Relaxed point defects in SrGa2O4 (P21/c)

Each is one defect in a periodic cell, named by the atoms that it adds and removes. Nearby atoms may have rearranged, and its site needn't be the most stable one. Unless it was free, the lattice is the bulk crystal's, which may come from another functional.

Fe in place of one Ga atom (FeGa31O64Sr16, charge +2, atomic moments summing to 2.8 μB), loosely relaxed in r2SCAN:
112
Lattice="8.3873 -8.9895 0.0021 -8.3873 -8.9895 -0.0021 -7.6436 0 -10.6633" pbc="T T T"
O -13.89 -9.801 -10.263
O -5.532 -9.812 -10.238
O -5.839 -3.931 -10.229
O -5.824 -12.865 -10.149
O -6.454 -15.822 -9.911
O -6.394 -6.807 -9.864
O -3.54 -5.971 -9.897
O -11.973 -5.997 -9.74
Ga -5.316 -14.492 -9.468
Ga -1.836 -5.347 -9.516
Sr -7.81 -11.534 -9.361
Ga -5.24 -5.464 -9.366
Ga -10.246 -5.321 -9.449
Ga -9.566 -8.399 -9.266
Ga -1.157 -8.379 -9.271
Sr -7.743 -2.598 -9.263
Ga -6.25 -17.508 -9.188
Ga -6.262 -8.493 -9.185
Sr -12.245 -11.34 -9.063
Sr -3.806 -11.269 -9.07
O -7.946 -9.121 -8.732
O 0.445 -9.109 -8.712
O -10.071 -12.753 -8.543
O -1.807 -12.737 -8.491
O -10.76 -9.486 -8.384
O -2.379 -9.425 -8.363
O -9.623 -6.731 -8.448
O -1.204 -6.703 -8.444
O -5.163 -14.072 -7.575
O -4.895 -5.039 -7.595
O -5.941 -2.254 -7.555
O -5.462 -17.261 -7.517
O -5.474 -8.347 -7.5
O -6.044 -11.356 -7.35
O -7.697 -4.588 -7.261
O -7.661 -13.595 -7.185
Sr -3.351 -15.903 -6.999
Sr -3.371 -6.892 -7.025
Ga -1.004 -12.971 -6.815
Ga -9.491 -12.943 -6.809
Fe -6.141 -12.952 -6.707
Sr 0.528 -7.248 -6.696
Sr -7.862 -7.06 -6.7
Ga -6.061 -3.911 -6.711
Ga -1.998 -9.966 -6.623
Ga -10.383 -9.945 -6.626
Ga -5.362 -0.849 -6.517
Ga -5.327 -9.797 -6.404
O -9.194 -11.278 -6.164
O -0.824 -11.279 -6.143
O -3.691 -10.582 -6.141
O -3.672 -1.477 -6.065
O -1.806 -14.256 -5.78
O -9.785 -8.403 -5.783
O -1.415 -8.421 -5.772
O -1.755 -5.281 -5.765
O -5.953 -12.68 -5.008
O 2.132 -9.54 -4.923
O -5.865 -3.711 -4.894
O -6.242 -9.592 -4.841
O -3.987 -7.722 -4.765
O -3.962 -16.558 -4.691
O 1.608 -6.666 -4.56
O -6.803 -6.679 -4.47
Ga -2.277 -17.121 -4.172
Ga -2.281 -8.127 -4.169
Ga 2.759 -8.017 -4.057
Ga -1.593 -14.054 -3.967
Ga -5.646 -8.014 -4.014
Sr 0.24 -10.893 -3.941
Sr -8.217 -10.838 -3.899
Ga -1.61 -5.053 -3.938
Ga -6.631 -4.972 -3.807
Ga 1.706 -5.023 -3.805
Sr -4.192 -11.036 -3.679
Sr -4.251 -2.103 -3.733
O 0.04 -13.381 -3.409
O 0.041 -4.362 -3.446
O -2.147 -9.688 -3.183
O -2.169 -0.703 -3.178
O -1.725 -15.713 -3.131
O -2.757 -12.923 -3.089
O -1.77 -6.708 -3.115
O -2.736 -3.907 -3.058
O -6.321 -11.245 -2.261
O -5.244 -8.465 -2.264
O 3.122 -8.46 -2.292
O 2.048 -11.226 -2.212
O 2.554 -5.189 -2.185
O -5.879 -5.204 -2.099
O -8.07 -8.912 -1.969
O 0.319 -8.85 -1.929
Sr 4.614 -6.634 -1.589
Sr 0.099 -15.422 -1.468
Ga -1.377 -9.465 -1.504
Sr -3.795 -6.629 -1.505
Ga -1.391 -0.494 -1.493
Ga -6.442 -9.586 -1.41
Ga 1.94 -9.557 -1.398
Ga -2.374 -12.506 -1.324
Sr 0.077 -6.404 -1.348
Ga -2.386 -3.504 -1.282
Ga -5.74 -12.618 -1.18
Ga 2.626 -12.604 -1.155
O -1.209 -11.167 -0.843
O -1.216 -2.182 -0.795
O 4.323 -12.054 -0.664
O -4.049 -12.025 -0.717
O -1.766 -14.048 -0.48
O -2.112 -8.181 -0.416
O 6.281 -8.18 -0.418
O -1.842 -5.079 -0.444

Fe in place of one Ga atom (FeGa31O64Sr16, charge -1, atomic moments summing to 3.9 μB), loosely relaxed in r2SCAN:
112
Lattice="8.3873 -8.9895 0.0021 -8.3873 -8.9895 -0.0021 -7.6436 0 -10.6633" pbc="T T T"
O -5.892 -12.926 -10.207
O -13.847 -9.772 -10.244
O -5.51 -9.788 -10.219
O -5.875 -3.929 -10.25
O -3.609 -5.95 -10.043
O -12.003 -5.883 -10.026
O -6.451 -15.796 -9.797
O -6.465 -6.793 -9.83
Ga -10.315 -5.361 -9.482
Ga -1.921 -5.374 -9.542
Ga -5.268 -5.474 -9.399
Ga -5.278 -14.462 -9.349
Sr -7.794 -11.572 -9.273
Ga -1.21 -8.429 -9.292
Sr -7.775 -2.615 -9.258
Ga -6.247 -17.507 -9.162
Ga -6.273 -8.496 -9.172
Ga -9.636 -8.424 -9.249
Sr -12.265 -11.376 -9.07
Sr -3.883 -11.369 -9.061
O 0.426 -9.121 -8.763
O -7.98 -9.071 -8.723
O -10.202 -12.803 -8.54
O -1.782 -12.774 -8.511
O -1.35 -6.762 -8.472
O -10.747 -9.603 -8.381
O -2.373 -9.544 -8.395
O -9.8 -6.767 -8.413
O -4.876 -13.978 -7.605
O -5.972 -11.228 -7.561
O -4.877 -5.012 -7.644
O -5.932 -2.256 -7.56
O -5.489 -17.281 -7.485
O -5.493 -8.263 -7.485
O -7.707 -13.569 -7.325
O -7.685 -4.586 -7.27
Ga -9.416 -13.006 -6.862
Sr -3.408 -6.855 -6.931
Ga -1.008 -12.989 -6.825
Sr 0.517 -7.107 -6.782
Sr -3.492 -15.835 -6.748
Ga -6.089 -12.896 -6.725
Sr -7.911 -7.077 -6.74
Ga -6.044 -3.912 -6.72
Ga -10.422 -9.968 -6.591
Ga -2.012 -9.961 -6.625
Ga -5.391 -9.837 -6.51
Ga 2.941 -9.84 -6.444
O -9.261 -11.323 -6.147
O -0.857 -11.298 -6.141
O -3.697 -10.421 -6.031
O -3.719 -1.344 -5.951
O -9.787 -8.414 -5.785
O -1.433 -8.397 -5.799
O -1.778 -5.28 -5.76
O -1.738 -14.275 -5.748
O -5.923 -12.603 -4.919
O -6.237 -9.553 -4.892
O 1.99 -9.634 -4.902
O -5.799 -3.738 -4.913
O 1.71 -6.538 -4.825
O -3.943 -7.508 -4.596
O -6.779 -6.671 -4.559
O -3.829 -16.312 -4.384
Ga -2.245 -8.125 -4.162
Ga -2.194 -17.106 -4.131
Ga -5.635 -8.008 -4.052
Fe 2.726 -7.994 -4.083
Sr -8.134 -10.917 -3.965
Ga -1.542 -14.08 -3.928
Sr 0.204 -10.887 -3.911
Ga -1.578 -5.056 -3.947
Ga 1.76 -4.992 -3.9
Ga -6.607 -4.986 -3.843
Sr -4.235 -11.102 -3.707
Sr -4.293 -1.999 -3.632
O 0.086 -13.361 -3.425
O 0.061 -4.399 -3.398
O -2.133 -9.684 -3.169
O -2.058 -0.731 -3.202
O -1.518 -15.734 -3.086
O -2.719 -12.94 -3.079
O -1.655 -6.728 -3.119
O -2.752 -3.951 -3.052
O 3.289 -8.724 -2.309
O -5.247 -8.489 -2.299
O 1.962 -11.295 -2.181
O -6.343 -11.242 -2.228
O 2.509 -5.228 -2.194
O -5.863 -5.248 -2.146
O -8.042 -8.865 -1.874
O 0.338 -8.849 -1.836
Sr 4.589 -6.721 -1.743
Sr -3.763 -6.626 -1.639
Ga -1.37 -9.466 -1.47
Ga -1.355 -0.505 -1.493
Sr 0.166 -15.363 -1.358
Ga -6.42 -9.585 -1.391
Ga 1.985 -9.597 -1.392
Sr 0.152 -6.366 -1.402
Ga -2.381 -12.518 -1.304
Ga -2.391 -3.523 -1.283
Ga -5.754 -12.66 -1.205
Ga 2.615 -12.668 -1.159
O -4.071 -12.023 -0.751
O -1.231 -11.173 -0.809
O -1.218 -2.198 -0.79
O 4.303 -12.012 -0.735
O -1.776 -14.061 -0.467
O -2.194 -8.219 -0.401
O 6.235 -8.222 -0.436
O -1.8 -5.079 -0.434

Mn in place of one Ga atom (Ga31MnO64Sr16, charge +4, atomic moments summing to 1.9 μB), loosely relaxed in r2SCAN:
112
Lattice="8.3873 -8.9895 0.0021 -8.3873 -8.9895 -0.0021 -7.6436 0 -10.6633" pbc="T T T"
O -13.911 -9.745 -10.269
O -5.421 -9.649 -10.304
O -5.755 -12.859 -10.194
O -5.782 -3.876 -10.157
O -6.475 -15.755 -9.873
O -6.47 -6.756 -9.866
O -11.964 -6.012 -9.832
O -3.585 -5.967 -9.811
Ga -10.263 -5.33 -9.505
Ga -1.884 -5.299 -9.468
Ga -5.277 -14.457 -9.362
Sr -7.73 -11.627 -9.25
Ga -9.56 -8.409 -9.268
Ga -1.188 -8.387 -9.255
Ga -5.295 -5.456 -9.314
Sr -7.74 -2.594 -9.275
Ga -6.292 -17.453 -9.207
Sr -12.209 -11.287 -9.163
Sr -3.775 -11.235 -9.218
Ga -6.287 -8.451 -9.198
O -7.95 -9.168 -8.785
O 0.422 -9.105 -8.721
O -1.814 -12.732 -8.557
O -10.157 -12.703 -8.531
O -9.611 -6.722 -8.487
O -1.241 -6.703 -8.468
O -10.814 -9.41 -8.331
O -2.411 -9.404 -8.304
O -5.025 -14.18 -7.552
O -5.531 -17.226 -7.494
O -5.727 -11.267 -7.548
O -5.554 -8.247 -7.506
O -4.98 -5.098 -7.524
O -5.889 -2.252 -7.531
O -7.739 -4.505 -7.285
O -7.696 -13.448 -7.221
Sr -3.35 -15.892 -7.099
Sr -3.405 -6.915 -7.059
Ga -1.079 -12.976 -6.862
Ga -9.441 -12.957 -6.83
Sr -7.826 -6.998 -6.767
Sr 0.547 -6.966 -6.82
Ga -6.005 -12.897 -6.702
Ga -6.094 -3.911 -6.691
Ga -10.373 -9.905 -6.614
Ga -1.928 -9.865 -6.591
Ga -5.331 -0.814 -6.603
Ga -5.467 -9.787 -6.509
O -9.339 -11.291 -6.068
O -1.007 -11.33 -6.058
O -3.69 -1.241 -5.904
O -1.807 -14.295 -5.804
O -3.691 -9.991 -5.836
O -9.814 -8.336 -5.781
O -1.759 -5.327 -5.817
O -1.212 -8.405 -5.708
O -5.718 -12.767 -4.893
O -6.387 -9.635 -4.919
O -5.956 -3.645 -4.877
O 2.231 -9.468 -4.837
O -3.952 -7.96 -4.813
O -4.075 -16.768 -4.648
O -6.666 -6.674 -4.597
O 1.772 -6.772 -4.441
Ga -2.183 -8.217 -4.155
Ga -10.515 -8.192 -4.121
Ga -5.721 -8.129 -4.074
Mn 2.775 -8.062 -4.073
Ga -1.628 -14.055 -3.998
Ga -1.564 -5.14 -4.008
Sr 0.089 -11.048 -3.859
Sr -8.27 -11.011 -3.842
Ga -6.611 -5.015 -3.833
Ga 1.891 -4.931 -3.75
Sr -4.206 -2.244 -3.687
Sr -4.265 -11.052 -3.603
O 0.13 -4.603 -3.463
O 0.042 -13.521 -3.382
O -2.129 -9.755 -3.153
O -2.513 -3.835 -3.157
O -1.885 -15.696 -3.129
O -2.68 -12.857 -3.106
O -1.877 -6.74 -3.126
O -2.209 -0.719 -3.131
O 2.982 -8.399 -2.438
O -5.268 -8.569 -2.346
O -6.414 -11.295 -2.201
O 2.024 -11.228 -2.243
O -5.825 -5.219 -2.158
O 2.587 -5.247 -2.085
O -8.112 -8.861 -1.978
O 0.276 -8.841 -1.972
Ga -1.395 -9.519 -1.465
Sr -3.859 -6.744 -1.485
Ga -1.385 -0.525 -1.452
Sr 0.088 -15.369 -1.405
Ga -6.504 -9.597 -1.419
Ga 1.801 -9.631 -1.389
Sr 4.605 -6.636 -1.44
Sr 0.047 -6.386 -1.373
Ga -2.344 -12.504 -1.322
Ga -2.337 -3.53 -1.341
Ga 2.652 -12.641 -1.194
Ga -5.733 -12.634 -1.135
O 4.35 -11.962 -0.889
O -4.035 -11.962 -0.798
O -1.113 -11.222 -0.84
O -1.147 -2.227 -0.833
O -1.86 -14.09 -0.477
O -1.87 -5.109 -0.506
O 6.192 -8.259 -0.399
O -2.155 -8.243 -0.411

Mn in place of one Ga atom (Ga31MnO64Sr16, charge +2, atomic moments summing to 1.9 μB), loosely relaxed in r2SCAN:
112
Lattice="8.3873 -8.9895 0.0021 -8.3873 -8.9895 -0.0021 -7.6436 0 -10.6633" pbc="T T T"
O -13.894 -9.776 -10.253
O -5.822 -12.857 -10.159
O -5.536 -9.809 -10.238
O -5.845 -3.923 -10.229
O -6.403 -6.8 -9.856
O -3.543 -5.952 -9.904
O -6.468 -15.78 -9.844
O -11.969 -6.008 -9.748
Ga -5.292 -14.464 -9.457
Ga -10.244 -5.322 -9.456
Ga -1.841 -5.338 -9.508
Sr -7.816 -11.527 -9.378
Ga -5.245 -5.457 -9.368
Ga -9.572 -8.397 -9.268
Ga -1.158 -8.371 -9.264
Sr -7.744 -2.585 -9.257
Ga -6.25 -17.487 -9.168
Ga -6.269 -8.491 -9.188
Sr -12.248 -11.338 -9.07
Sr -3.804 -11.269 -9.087
O -7.953 -9.119 -8.735
O 0.444 -9.096 -8.701
O -10.056 -12.744 -8.538
O -1.8 -12.736 -8.502
O -10.77 -9.481 -8.386
O -2.386 -9.42 -8.368
O -9.625 -6.729 -8.45
O -1.211 -6.695 -8.439
O -5.038 -13.96 -7.562
O -4.894 -5.033 -7.598
O -5.936 -2.251 -7.553
O -5.468 -17.244 -7.492
O -5.482 -8.341 -7.503
O -6.044 -11.359 -7.424
O -7.696 -4.582 -7.264
O -7.633 -13.549 -7.079
Sr -3.345 -15.894 -6.984
Sr -3.378 -6.887 -7.014
Ga -1.005 -12.97 -6.821
Ga -9.491 -12.93 -6.797
Mn -6.095 -12.922 -6.726
Sr 0.501 -7.239 -6.679
Sr -7.872 -7.054 -6.706
Ga -6.06 -3.91 -6.71
Ga -2.006 -9.968 -6.63
Ga -10.39 -9.934 -6.627
Ga -5.362 -0.845 -6.511
Ga -5.329 -9.808 -6.438
O -9.202 -11.262 -6.156
O -0.826 -11.276 -6.15
O -3.699 -10.593 -6.152
O -3.672 -1.468 -6.055
O -1.793 -14.258 -5.779
O -9.799 -8.391 -5.78
O -1.431 -8.421 -5.779
O -1.763 -5.281 -5.774
O -5.819 -12.839 -5.051
O -6.229 -9.631 -4.858
O 2.143 -9.568 -4.906
O -5.862 -3.735 -4.892
O -3.973 -16.54 -4.673
O -3.989 -7.702 -4.749
O -6.815 -6.71 -4.471
O 1.564 -6.719 -4.521
Ga -2.288 -17.119 -4.165
Ga -2.282 -8.124 -4.17
Ga -1.59 -14.062 -3.964
Ga -5.649 -8.042 -4.023
Ga 2.756 -8.039 -4.044
Sr 0.233 -10.907 -3.94
Sr -8.243 -10.828 -3.886
Ga -1.595 -5.055 -3.949
Ga 1.71 -5.058 -3.818
Ga -6.633 -5.003 -3.814
Sr -4.192 -11.047 -3.683
Sr -4.256 -2.117 -3.728
O 0.061 -4.341 -3.507
O 0.045 -13.396 -3.406
O -2.152 -9.688 -3.188
O -2.177 -0.7 -3.17
O -1.726 -15.716 -3.121
O -2.756 -12.93 -3.091
O -1.756 -6.707 -3.119
O -2.715 -3.904 -3.067
O -6.334 -11.249 -2.265
O -5.241 -8.487 -2.273
O 3.132 -8.479 -2.282
O 2.032 -11.234 -2.214
O 2.533 -5.203 -2.18
O -5.882 -5.22 -2.101
O -8.073 -8.909 -1.958
O 0.317 -8.854 -1.924
Sr 4.606 -6.634 -1.588
Ga -1.383 -9.465 -1.509
Sr -3.796 -6.637 -1.521
Ga -1.396 -0.49 -1.486
Sr 0.093 -15.421 -1.443
Ga -6.444 -9.59 -1.406
Ga 1.937 -9.566 -1.398
Ga -2.384 -12.508 -1.326
Sr 0.076 -6.415 -1.348
Ga -2.385 -3.505 -1.288
Ga -5.753 -12.625 -1.187
Ga 2.622 -12.613 -1.169
O -1.218 -11.167 -0.855
O -1.221 -2.18 -0.793
O -4.062 -12.016 -0.735
O 4.318 -12.048 -0.69
O -1.768 -14.039 -0.472
O -1.848 -5.085 -0.456
O -2.114 -8.179 -0.419
O 6.284 -8.17 -0.413

Mn in place of one Ga atom (Ga31MnO64Sr16, atomic moments summing to 3.8 μB), loosely relaxed in r2SCAN:
112
Lattice="8.3873 -8.9895 0.0021 -8.3873 -8.9895 -0.0021 -7.6436 0 -10.6633" pbc="T T T"
O -5.878 -3.938 -10.252
O -5.879 -12.914 -10.212
O -13.867 -9.775 -10.244
O -5.461 -9.742 -10.249
O -3.604 -5.953 -10.005
O -11.998 -5.915 -10.008
O -6.456 -15.788 -9.813
O -6.464 -6.792 -9.832
Ga -10.312 -5.367 -9.48
Ga -1.915 -5.354 -9.523
Ga -5.276 -14.46 -9.364
Ga -5.273 -5.474 -9.385
Sr -7.802 -11.588 -9.268
Ga -9.626 -8.435 -9.254
Ga -1.207 -8.419 -9.288
Sr -7.779 -2.605 -9.26
Ga -6.253 -17.494 -9.17
Ga -6.269 -8.494 -9.174
Sr -12.274 -11.375 -9.079
Sr -3.874 -11.358 -9.07
O -7.972 -9.095 -8.74
O 0.426 -9.108 -8.75
O -10.191 -12.781 -8.529
O -1.789 -12.778 -8.516
O -1.336 -6.752 -8.471
O -10.766 -9.585 -8.373
O -2.373 -9.534 -8.4
O -9.777 -6.774 -8.419
O -4.889 -13.989 -7.614
O -5.967 -11.224 -7.571
O -4.882 -4.996 -7.634
O -5.506 -17.258 -7.478
O -5.498 -8.261 -7.488
O -5.951 -2.247 -7.535
O -7.712 -13.553 -7.283
O -7.698 -4.601 -7.264
Sr -3.412 -6.859 -6.941
Sr -3.463 -15.821 -6.817
Ga -9.424 -12.985 -6.839
Ga -1.018 -12.986 -6.829
Sr 0.499 -7.088 -6.788
Ga -6.075 -12.885 -6.733
Sr -7.909 -7.089 -6.735
Ga -6.066 -3.918 -6.716
Ga -2.01 -9.958 -6.632
Ga -10.456 -9.947 -6.583
Ga -5.388 -9.833 -6.513
Ga 2.917 -9.821 -6.461
O -0.843 -11.291 -6.156
O -9.312 -11.303 -6.111
O -3.693 -10.419 -6.035
O -3.756 -1.269 -5.904
O -9.863 -8.369 -5.783
O -1.425 -8.397 -5.802
O -1.781 -5.284 -5.764
O -1.765 -14.262 -5.747
O -5.877 -12.64 -4.923
O -6.251 -9.563 -4.899
O 1.988 -9.522 -4.883
O -5.841 -3.712 -4.907
O 1.789 -6.615 -4.788
O -3.95 -7.526 -4.607
O -6.786 -6.678 -4.552
O -3.901 -16.296 -4.358
Ga -2.252 -8.134 -4.172
Ga -2.222 -17.108 -4.113
Ga -5.642 -8.02 -4.054
Mn 2.784 -8.004 -4.04
Ga -1.566 -5.082 -3.952
Ga -1.549 -14.066 -3.933
Sr -8.134 -10.943 -3.947
Sr 0.194 -10.909 -3.925
Ga 1.813 -5.01 -3.898
Ga -6.614 -4.995 -3.842
Sr -4.23 -11.09 -3.711
Sr -4.257 -2.095 -3.637
O 0.08 -13.374 -3.407
O 0.099 -4.461 -3.438
O -2.115 -9.692 -3.178
O -2.102 -0.723 -3.189
O -1.574 -15.723 -3.089
O -2.719 -12.931 -3.072
O -1.659 -6.744 -3.117
O -2.704 -3.945 -3.058
O 3.282 -8.727 -2.377
O -5.247 -8.509 -2.304
O -6.337 -11.266 -2.225
O 1.978 -11.294 -2.205
O 2.529 -5.268 -2.185
O -5.852 -5.247 -2.153
O -8.047 -8.884 -1.904
O 0.364 -8.831 -1.885
Sr 4.636 -6.678 -1.665
Sr -3.77 -6.651 -1.631
Ga -1.347 -9.459 -1.489
Ga -1.356 -0.513 -1.491
Sr 0.16 -15.379 -1.372
Ga -6.425 -9.601 -1.397
Ga 1.971 -9.617 -1.405
Sr 0.11 -6.345 -1.36
Ga -2.37 -12.506 -1.301
Ga -2.386 -3.526 -1.28
Ga -5.745 -12.68 -1.202
Ga 2.618 -12.67 -1.166
O 4.305 -12.002 -0.759
O -1.209 -11.164 -0.819
O -1.206 -2.206 -0.8
O -4.066 -12.046 -0.735
O -1.785 -14.063 -0.466
O -2.151 -8.211 -0.409
O 6.241 -8.225 -0.437
O -1.814 -5.082 -0.436

Mn in place of one Ga atom (Ga31MnO64Sr16, charge -2, atomic moments summing to 4.2 μB), loosely relaxed in r2SCAN:
112
Lattice="8.3873 -8.9895 0.0021 -8.3873 -8.9895 -0.0021 -7.6436 0 -10.6633" pbc="T T T"
O -5.885 -12.931 -10.196
O -13.861 -9.782 -10.243
O -5.567 -9.843 -10.176
O -5.871 -3.925 -10.241
O -3.599 -5.93 -10.054
O -11.997 -5.916 -10.005
O -6.449 -6.809 -9.852
O -6.466 -15.804 -9.803
Ga -1.91 -5.362 -9.539
Ga -10.31 -5.344 -9.49
Ga -5.264 -5.478 -9.403
Ga -5.281 -14.476 -9.348
Sr -7.776 -11.564 -9.266
Ga -9.616 -8.399 -9.266
Ga -1.207 -8.42 -9.293
Sr -7.774 -2.616 -9.259
Ga -6.254 -17.512 -9.159
Ga -6.276 -8.499 -9.153
Sr -12.254 -11.365 -9.075
Sr -3.879 -11.372 -9.044
O -7.984 -9.065 -8.691
O 0.419 -9.125 -8.747
O -10.189 -12.782 -8.548
O -1.785 -12.759 -8.513
O -1.346 -6.752 -8.467
O -10.766 -9.544 -8.396
O -2.39 -9.519 -8.396
O -9.757 -6.741 -8.425
O -4.884 -14.008 -7.593
O -5.961 -11.236 -7.553
O -4.874 -5.035 -7.644
O -5.926 -2.275 -7.582
O -5.487 -17.287 -7.479
O -5.487 -8.259 -7.472
O -7.702 -13.577 -7.331
O -7.682 -4.589 -7.283
Ga -9.407 -12.997 -6.864
Sr -3.397 -6.857 -6.928
Sr -3.449 -15.865 -6.827
Ga -1.004 -12.987 -6.829
Sr 0.524 -7.092 -6.782
Ga -6.085 -12.902 -6.721
Sr -7.899 -7.072 -6.737
Ga -6.036 -3.925 -6.725
Ga -10.388 -9.97 -6.624
Ga -2.002 -9.958 -6.63
Ga -5.379 -9.84 -6.505
Ga -5.399 -0.879 -6.476
O -9.198 -11.302 -6.189
O -0.83 -11.289 -6.155
O -3.684 -10.436 -6.035
O -3.677 -1.435 -6.018
O -1.736 -14.283 -5.757
O -9.748 -8.431 -5.792
O -1.421 -8.39 -5.805
O -1.793 -5.253 -5.759
O -5.923 -12.614 -4.913
O 2.101 -9.689 -4.903
O -6.213 -9.562 -4.88
O -5.808 -3.747 -4.912
O 1.504 -6.531 -4.707
O -3.935 -7.503 -4.596
O -3.875 -16.478 -4.522
O -6.794 -6.686 -4.542
Ga -2.209 -17.131 -4.162
Ga -2.231 -8.118 -4.165
Sr -8.135 -10.868 -3.976
Ga -5.625 -8.009 -4.044
Ga -1.548 -14.074 -3.937
Sr 0.247 -10.886 -3.937
Mn 2.623 -7.969 -3.948
Ga -1.604 -5.029 -3.941
Ga 1.695 -4.947 -3.875
Ga -6.609 -4.996 -3.837
Sr -4.236 -11.099 -3.704
Sr -4.299 -1.975 -3.657
O 0.079 -13.366 -3.417
O 0.008 -4.319 -3.371
O -2.119 -9.69 -3.186
O -2.064 -0.743 -3.204
O -1.581 -15.737 -3.106
O -2.733 -12.948 -3.078
O -1.66 -6.711 -3.121
O -2.812 -3.96 -3.04
O -5.229 -8.49 -2.289
O 1.977 -11.298 -2.179
O -6.349 -11.24 -2.234
O 3.284 -8.682 -2.175
O 2.483 -5.226 -2.186
O -5.877 -5.262 -2.134
O -8.039 -8.87 -1.91
O 0.353 -8.859 -1.871
Sr 4.599 -6.692 -1.727
Sr -3.76 -6.612 -1.642
Ga -1.36 -9.467 -1.487
Ga -1.356 -0.498 -1.498
Sr 0.144 -15.382 -1.371
Ga -6.418 -9.582 -1.394
Sr 0.13 -6.37 -1.398
Ga -2.377 -12.51 -1.306
Ga 1.974 -9.621 -1.343
Ga -2.396 -3.511 -1.286
Ga -5.76 -12.653 -1.202
Ga 2.618 -12.676 -1.153
O -4.073 -12.005 -0.765
O -1.226 -11.165 -0.801
O -1.228 -2.184 -0.78
O 4.3 -12.02 -0.705
O -1.77 -14.056 -0.472
O -2.149 -8.189 -0.422
O 6.268 -8.19 -0.441
O -1.796 -5.068 -0.441

Mn in place of one Ga atom (Ga31MnO64Sr16, charge -1, atomic moments summing to 4.6 μB), loosely relaxed in r2SCAN:
112
Lattice="8.3873 -8.9895 0.0021 -8.3873 -8.9895 -0.0021 -7.6436 0 -10.6633" pbc="T T T"
O -5.885 -12.935 -10.201
O -13.858 -9.778 -10.248
O -5.557 -9.839 -10.179
O -5.871 -3.93 -10.244
O -11.993 -5.916 -9.996
O -3.597 -5.939 -10.039
O -6.44 -6.81 -9.854
O -6.448 -15.807 -9.817
Ga -1.908 -5.367 -9.535
Ga -10.306 -5.346 -9.49
Ga -5.278 -14.475 -9.352
Ga -5.263 -5.478 -9.403
Sr -7.775 -11.565 -9.27
Ga -9.607 -8.4 -9.266
Ga -1.202 -8.42 -9.289
Sr -7.778 -2.615 -9.263
Ga -6.25 -17.512 -9.164
Ga -6.269 -8.499 -9.158
Sr -12.252 -11.363 -9.069
Sr -3.879 -11.373 -9.042
O 0.426 -9.123 -8.755
O -7.975 -9.066 -8.703
O -10.194 -12.793 -8.54
O -1.786 -12.768 -8.507
O -1.338 -6.755 -8.465
O -10.749 -9.551 -8.398
O -2.374 -9.53 -8.397
O -9.749 -6.743 -8.429
O -4.894 -14.012 -7.596
O -4.89 -5.035 -7.641
O -5.931 -2.272 -7.583
O -5.479 -17.289 -7.489
O -5.965 -11.238 -7.549
O -5.481 -8.266 -7.479
O -7.706 -13.58 -7.321
O -7.689 -4.588 -7.268
Ga -9.408 -13 -6.86
Sr -3.399 -6.849 -6.928
Sr -3.447 -15.859 -6.833
Ga -1.008 -12.986 -6.825
Sr 0.528 -7.1 -6.77
Ga -6.089 -12.904 -6.723
Sr -7.891 -7.075 -6.736
Ga -6.044 -3.918 -6.725
Ga -10.388 -9.97 -6.624
Ga -2.005 -9.957 -6.629
Ga -5.38 -9.841 -6.507
Ga -5.397 -0.876 -6.481
O -9.207 -11.307 -6.184
O -0.843 -11.291 -6.149
O -3.686 -10.436 -6.041
O -3.678 -1.436 -6.026
O -1.751 -14.272 -5.753
O -9.749 -8.433 -5.79
O -1.423 -8.395 -5.801
O -1.795 -5.25 -5.752
O -5.918 -12.621 -4.917
O 2.094 -9.68 -4.915
O -6.215 -9.557 -4.886
O -5.81 -3.745 -4.915
O 1.496 -6.532 -4.689
O -3.936 -7.512 -4.6
O -3.877 -16.481 -4.533
O -6.785 -6.683 -4.541
Ga -2.213 -17.126 -4.163
Ga -2.234 -8.114 -4.164
Sr -8.139 -10.864 -3.975
Ga -5.624 -8.01 -4.045
Mn 2.629 -7.97 -3.957
Ga -1.549 -14.071 -3.936
Sr 0.25 -10.886 -3.94
Ga -1.602 -5.026 -3.937
Ga 1.695 -4.943 -3.872
Ga -6.607 -4.994 -3.84
Sr -4.233 -11.1 -3.71
Sr -4.299 -1.973 -3.662
O 0.081 -13.367 -3.427
O 0.009 -4.315 -3.371
O -2.119 -9.681 -3.182
O -2.072 -0.734 -3.201
O -1.588 -15.733 -3.109
O -2.724 -12.94 -3.075
O -1.663 -6.708 -3.122
O -2.803 -3.948 -3.042
O -5.241 -8.484 -2.29
O 1.978 -11.296 -2.179
O -6.344 -11.238 -2.233
O 3.277 -8.68 -2.181
O 2.489 -5.219 -2.188
O -5.872 -5.255 -2.14
O -8.045 -8.872 -1.904
O 0.353 -8.858 -1.86
Sr 4.595 -6.697 -1.719
Sr -3.762 -6.616 -1.636
Ga -1.358 -9.466 -1.487
Ga -1.362 -0.495 -1.498
Sr 0.144 -15.38 -1.373
Ga -6.423 -9.582 -1.396
Sr 0.132 -6.368 -1.398
Ga -2.379 -12.511 -1.302
Ga 1.975 -9.621 -1.344
Ga -2.4 -3.51 -1.287
Ga -5.76 -12.65 -1.201
Ga 2.619 -12.675 -1.155
O -4.072 -12.018 -0.756
O -1.234 -11.163 -0.802
O -1.24 -2.18 -0.78
O 4.299 -12.031 -0.699
O -1.773 -14.054 -0.467
O -2.149 -8.195 -0.419
O 6.266 -8.192 -0.436
O -1.797 -5.064 -0.44
